Relaxed structures from a DFT study of the ligand transfer F* + SiCl2(CH3)2 → Cl* + SiFCl(CH3)2, which hands Cl to a top Ga atom (originally bonded to 3 F and 2 O) on fluorinated β-Ga2O3(010), with 11.6 F per nm²

They can include metastable forms and reference structures, such as a clean host or a free molecule. Learned potentials proposed many of the starting structures, and made any amorphous part.

A slab (C2Cl2F32Ga48H6O56Si), relaxed in r2SCAN+rVV10 with the first 48 atoms held:
147
Lattice="11.595 0 0 -2.9132 11.8541 0 0 0 27.5" pbc="T T F"
F 0.421 1.846 6.002
F 6.207 1.847 6.006
F 2.45 10.017 6.001
F 8.243 10.016 6
F 1.438 5.93 6.186
F 7.235 5.929 6.186
F 4.337 5.929 6.371
F 10.134 5.93 6.371
Ga 0.072 5.023 7.224
Ga 5.868 5.022 7.224
Ga 2.802 6.839 7.224
Ga 8.6 6.838 7.224
F 1.545 0.019 7.572
F 7.342 0.02 7.572
Ga 1.18 1.976 7.566
Ga 6.975 1.976 7.567
O 1.456 3.825 7.609
F 4.438 3.794 7.647
O 7.253 3.825 7.608
F 10.237 3.793 7.646
O 1.418 8.035 7.608
O 7.216 8.034 7.609
F -1.565 8.067 7.646
F 4.232 8.066 7.645
Ga 1.692 9.885 7.566
Ga 7.489 9.884 7.566
F 1.327 11.842 7.574
F 7.126 11.844 7.573
O 0.003 5.939 8.832
O 2.871 5.923 8.832
O 5.801 5.938 8.832
O 8.669 5.922 8.832
O 2.711 2.022 8.922
O 8.508 2.022 8.923
Ga 2.882 4.02 8.894
Ga 8.68 4.019 8.893
Ga -0.009 7.841 8.893
Ga 5.79 7.84 8.894
O 0.161 9.838 8.921
O 5.959 9.839 8.92
Ga 4.268 1.071 9.055
Ga 10.066 1.071 9.054
O 0.104 1.823 9.086
O 5.9 1.823 9.087
O 2.77 10.037 9.085
O 8.567 10.038 9.085
Ga -1.396 10.79 9.053
Ga 4.402 10.79 9.053
Ga 5.764 4.844 10.315
Ga -0.033 4.851 10.322
Ga 2.906 7.017 10.316
Ga 8.709 7.009 10.324
O 4.159 3.966 10.369
O 9.957 3.969 10.37
O -1.283 7.893 10.375
O 4.512 7.895 10.373
O 1.54 3.847 10.47
O 7.334 3.842 10.471
O 1.338 8.023 10.471
O 7.133 8.009 10.468
O 4.267 0.076 10.61
O 10.065 0.058 10.587
Ga 1.344 1.857 10.563
Ga 7.133 1.853 10.566
Ga 1.53 10.017 10.568
Ga 7.33 10.001 10.558
O -1.393 11.801 10.583
O 4.411 11.797 10.586
Ga 2.988 4.075 11.881
Ga 8.786 4.068 11.887
O 0.069 5.88 11.856
O 5.864 5.866 11.855
O 2.815 5.991 11.854
O 8.603 5.981 11.862
Ga -0.107 7.797 11.894
Ga 5.687 7.778 11.887
O 2.794 2.08 11.997
O 8.592 2.08 11.982
O 0.083 9.79 11.988
O 5.881 9.768 11.983
Ga 10.166 1.08 12.127
O 0.174 1.963 12.08
O 5.97 1.95 12.093
O 2.691 9.929 12.094
O 8.502 9.889 12.075
Ga -1.494 10.78 12.121
Ga 4.312 10.778 12.128
Ga 4.363 1.068 12.189
O 4.227 4.105 13.355
O 10.028 4.114 13.355
Ga 5.864 4.842 13.377
Ga 0.06 4.871 13.389
Ga 2.809 7.022 13.375
Ga 8.613 6.981 13.401
O -1.355 7.736 13.367
O 4.455 7.74 13.368
O 1.615 3.919 13.517
O 7.423 3.902 13.528
O 7.06 7.938 13.531
O 1.25 7.96 13.513
O 1.454 0.008 13.612
O 7.287 0.003 13.618
Ga 1.457 1.911 13.565
Ga 7.253 1.902 13.563
Ga 7.223 9.939 13.551
Ga 1.428 9.981 13.59
O 7.218 11.84 13.613
O 4.329 0.034 13.729
F -0.099 2.135 14.801
F 5.716 2.138 14.827
O 8.686 2.105 14.847
O -0.008 9.736 14.84
F 2.997 9.681 14.787
F 8.771 9.7 14.807
O 2.854 2.141 14.881
Ga 8.966 3.949 14.88
Ga 3.123 3.981 14.852
F 0.096 5.944 14.876
F 2.758 5.94 14.853
F 5.897 5.923 14.86
F 8.581 5.9 14.892
Ga -0.271 7.895 14.878
Ga 5.54 7.887 14.879
O 5.81 9.734 14.852
Ga 10.072 0.901 15.222
Ga -1.405 10.928 15.207
Ga 4.438 10.931 15.223
Ga 4.258 0.977 15.38
F 3.006 11.792 16.095
F 8.656 11.844 16.075
F -0.124 11.816 16.261
F 5.823 11.852 16.266
F 9.849 4.089 16.387
F 3.933 4.271 16.385
H 6.378 4.235 16.511
F -1.019 7.749 16.451
F 4.884 7.704 16.488
H 7.328 2.74 16.832
C 6.881 3.634 17.27
H 7.673 4.221 17.741
Cl 4.295 1.691 17.776
Si 5.665 3.145 18.557
H 4.174 5.072 18.579
C 4.663 4.469 19.342
H 5.329 5.105 19.93
Cl 6.64 2.066 20.005
H 3.913 4.05 20.013

A slab (C2Cl2F32Ga48H6O56Si), relaxed in r2SCAN+rVV10 with the first 48 atoms held:
147
Lattice="11.595 0 0 -2.9132 11.8541 0 0 0 27.5" pbc="T T F"
F 0.421 1.846 6.002
F 6.207 1.847 6.006
F 2.45 10.017 6.001
F 8.243 10.016 6
F 1.438 5.93 6.186
F 7.235 5.929 6.186
F 4.337 5.929 6.371
F 10.134 5.93 6.371
Ga 0.072 5.023 7.224
Ga 5.868 5.022 7.224
Ga 2.802 6.839 7.224
Ga 8.6 6.838 7.224
F 1.545 0.019 7.572
F 7.342 0.02 7.572
Ga 1.18 1.976 7.566
Ga 6.975 1.976 7.567
O 1.456 3.825 7.609
F 4.438 3.794 7.647
O 7.253 3.825 7.608
F 10.237 3.793 7.646
O 1.418 8.035 7.608
O 7.216 8.034 7.609
F -1.565 8.067 7.646
F 4.232 8.066 7.645
Ga 1.692 9.885 7.566
Ga 7.489 9.884 7.566
F 1.327 11.842 7.574
F 7.126 11.844 7.573
O 0.003 5.939 8.832
O 2.871 5.923 8.832
O 5.801 5.938 8.832
O 8.669 5.922 8.832
O 2.711 2.022 8.922
O 8.508 2.022 8.923
Ga 2.882 4.02 8.894
Ga 8.68 4.019 8.893
Ga -0.009 7.841 8.893
Ga 5.79 7.84 8.894
O 0.161 9.838 8.921
O 5.959 9.839 8.92
Ga 4.268 1.071 9.055
Ga 10.066 1.071 9.054
O 0.104 1.823 9.086
O 5.9 1.823 9.087
O 2.77 10.037 9.085
O 8.567 10.038 9.085
Ga -1.396 10.79 9.053
Ga 4.402 10.79 9.053
Ga 5.764 4.844 10.315
Ga -0.033 4.85 10.321
Ga 2.906 7.016 10.316
Ga 8.709 7.009 10.324
O 4.159 3.966 10.368
O 9.957 3.97 10.37
O -1.283 7.893 10.375
O 4.512 7.895 10.373
O 1.54 3.847 10.469
O 7.334 3.842 10.471
O 1.338 8.023 10.471
O 7.134 8.009 10.468
O 4.268 0.076 10.611
O 10.065 0.057 10.587
Ga 1.344 1.856 10.563
Ga 7.133 1.852 10.566
Ga 1.53 10.018 10.568
Ga 7.33 10 10.559
O -1.393 11.801 10.583
O 4.411 11.797 10.586
Ga 2.988 4.075 11.881
Ga 8.786 4.067 11.887
O 0.069 5.88 11.856
O 5.864 5.866 11.854
O 2.815 5.992 11.855
O 8.603 5.981 11.862
Ga -0.107 7.797 11.894
Ga 5.687 7.778 11.887
O 2.794 2.08 11.997
O 8.593 2.079 11.982
O 0.084 9.79 11.988
O 5.882 9.768 11.984
Ga 10.167 1.079 12.128
O 5.971 1.95 12.094
O 0.174 1.963 12.08
O 2.692 9.93 12.094
O 8.502 9.889 12.075
Ga -1.493 10.779 12.122
Ga 4.313 10.778 12.128
Ga 4.363 1.068 12.19
O 4.228 4.104 13.353
O 10.028 4.114 13.355
Ga 5.865 4.84 13.375
Ga 0.06 4.871 13.388
Ga 2.809 7.022 13.375
Ga 8.613 6.98 13.401
O -1.354 7.736 13.367
O 4.456 7.739 13.369
O 1.615 3.92 13.515
O 7.425 3.901 13.526
O 7.061 7.937 13.531
O 1.251 7.96 13.513
O 1.455 0.009 13.612
O 7.289 0.002 13.618
Ga 1.457 1.911 13.564
Ga 7.254 1.901 13.564
Ga 7.224 9.939 13.552
Ga 1.429 9.982 13.592
O 7.218 11.84 13.614
O 4.33 0.036 13.732
F -0.099 2.136 14.8
F 5.717 2.139 14.827
O 8.687 2.105 14.848
Ga 3.124 3.981 14.85
O -0.008 9.736 14.84
F 2.997 9.68 14.786
F 8.772 9.7 14.807
O 2.853 2.142 14.88
Ga 8.967 3.949 14.881
F 0.097 5.944 14.875
F 2.76 5.94 14.853
F 5.899 5.922 14.857
F 8.582 5.9 14.893
Ga -0.27 7.895 14.877
Ga 5.542 7.885 14.879
O 5.811 9.732 14.853
Ga 10.074 0.902 15.222
Ga -1.403 10.928 15.207
Ga 4.44 10.931 15.224
Ga 4.259 0.979 15.383
F 3.01 11.792 16.095
F 8.66 11.845 16.076
F -0.121 11.816 16.262
F 5.827 11.851 16.267
F 9.854 4.088 16.385
F 3.945 4.269 16.377
H 6.399 4.228 16.488
F -1.017 7.749 16.451
F 4.893 7.694 16.491
H 7.344 2.742 16.863
C 6.887 3.645 17.271
H 7.669 4.246 17.743
Cl 4.302 1.699 17.77
Si 5.643 3.189 18.544
H 4.267 5.197 18.497
C 4.626 4.53 19.279
H 3.774 4.127 19.827
Cl 6.586 2.14 20.034
H 5.247 5.093 19.98

A slab (C2Cl2F32Ga48H6O56Si), relaxed in r2SCAN+rVV10 with the first 48 atoms held:
147
Lattice="11.595 0 0 -2.9132 11.8541 0 0 0 27.5" pbc="T T F"
F 0.421 1.846 6.002
F 6.207 1.847 6.006
F 2.45 10.017 6.001
F 8.243 10.016 6
F 1.438 5.93 6.186
F 7.235 5.929 6.186
F 4.337 5.929 6.371
F 10.134 5.93 6.371
Ga 0.072 5.023 7.224
Ga 5.868 5.022 7.224
Ga 2.802 6.839 7.224
Ga 8.6 6.838 7.224
F 1.545 0.019 7.572
F 7.342 0.02 7.572
Ga 1.18 1.976 7.566
Ga 6.975 1.976 7.567
O 1.456 3.825 7.609
F 4.438 3.794 7.647
O 7.253 3.825 7.608
F 10.237 3.793 7.646
O 1.418 8.035 7.608
O 7.216 8.034 7.609
F -1.565 8.067 7.646
F 4.232 8.066 7.645
Ga 1.692 9.885 7.566
Ga 7.489 9.884 7.566
F 1.327 11.842 7.574
F 7.126 11.844 7.573
O 0.003 5.939 8.832
O 2.871 5.923 8.832
O 5.801 5.938 8.832
O 8.669 5.922 8.832
O 2.711 2.022 8.922
O 8.508 2.022 8.923
Ga 2.882 4.02 8.894
Ga 8.68 4.019 8.893
Ga -0.009 7.841 8.893
Ga 5.79 7.84 8.894
O 0.161 9.838 8.921
O 5.959 9.839 8.92
Ga 4.268 1.071 9.055
Ga 10.066 1.071 9.054
O 0.104 1.823 9.086
O 5.9 1.823 9.087
O 2.77 10.037 9.085
O 8.567 10.038 9.085
Ga -1.396 10.79 9.053
Ga 4.402 10.79 9.053
Ga -0.034 4.85 10.32
Ga 5.765 4.845 10.318
Ga 2.906 7.018 10.314
Ga 8.71 7.009 10.324
O 4.159 3.967 10.372
O 9.956 3.969 10.373
O -1.283 7.896 10.375
O 4.514 7.893 10.372
O 1.54 3.848 10.471
O 7.334 3.843 10.471
O 1.337 8.023 10.47
O 7.134 8.007 10.467
O 4.266 0.077 10.611
O 10.065 0.058 10.587
Ga 1.344 1.858 10.562
Ga 7.132 1.853 10.567
Ga 1.528 10.018 10.566
Ga 7.329 10.001 10.558
O -1.394 11.802 10.583
O 4.411 11.797 10.585
Ga 2.99 4.078 11.884
Ga 8.783 4.067 11.89
O 0.064 5.882 11.854
O 5.864 5.862 11.861
O 2.812 5.993 11.852
O 8.607 5.981 11.861
Ga -0.109 7.8 11.894
Ga 5.692 7.775 11.885
O 2.793 2.084 11.997
O 8.59 2.081 11.983
O 0.082 9.793 11.987
O 5.883 9.768 11.98
Ga 10.162 1.08 12.128
O 0.172 1.963 12.078
O 5.968 1.951 12.093
O 2.69 9.928 12.09
O 8.502 9.887 12.075
Ga -1.495 10.78 12.121
Ga 4.313 10.775 12.125
Ga 4.361 1.07 12.189
O 4.22 4.116 13.376
O 10.025 4.112 13.364
Ga 5.861 4.848 13.392
Ga 0.054 4.876 13.385
Ga 2.809 7.036 13.364
Ga 8.615 6.983 13.399
O -1.353 7.739 13.372
O 4.459 7.741 13.359
O 1.606 3.921 13.514
O 7.42 3.905 13.53
O 7.059 7.933 13.528
O 1.244 7.962 13.509
Ga 7.223 9.936 13.55
O 1.451 0.008 13.613
Ga 1.453 1.91 13.558
Ga 7.246 1.897 13.569
Ga 1.428 9.983 13.589
O 7.22 11.838 13.613
O 4.376 11.85 13.615
O 4.325 0.035 13.73
F -0.107 2.138 14.804
F 5.721 2.135 14.819
O 8.678 2.103 14.846
F 2.754 5.96 14.839
O -0.004 9.743 14.845
F 2.998 9.664 14.766
O 5.816 9.727 14.85
F 8.772 9.7 14.812
O 2.852 2.141 14.867
Ga 8.953 3.947 14.881
Ga 3.093 3.993 14.853
F 0.089 5.935 14.881
F 5.887 5.921 14.881
F 8.587 5.905 14.887
Ga -0.263 7.898 14.879
Ga 5.533 7.881 14.879
Ga 10.058 0.899 15.22
Ga -1.406 10.927 15.207
Ga 4.44 10.918 15.218
Ga 4.246 0.978 15.379
F 3.004 11.757 16.081
F 8.653 11.851 16.077
F -0.149 11.837 16.277
F 5.827 11.838 16.263
F 9.71 4.078 16.453
F 3.68 4.283 16.482
F -0.973 7.745 16.468
F 4.819 7.732 16.467
H 1.328 1.976 17.047
H 1.35 3.741 17.289
Cl 4.636 1.786 17.651
C 1.42 2.772 17.784
H 0.583 2.686 18.481
Si 2.978 2.627 18.756
H 3.922 4.878 18.779
C 3.666 4.141 19.54
H 4.55 3.907 20.132
Cl 2.695 1.179 20.186
H 2.911 4.564 20.208
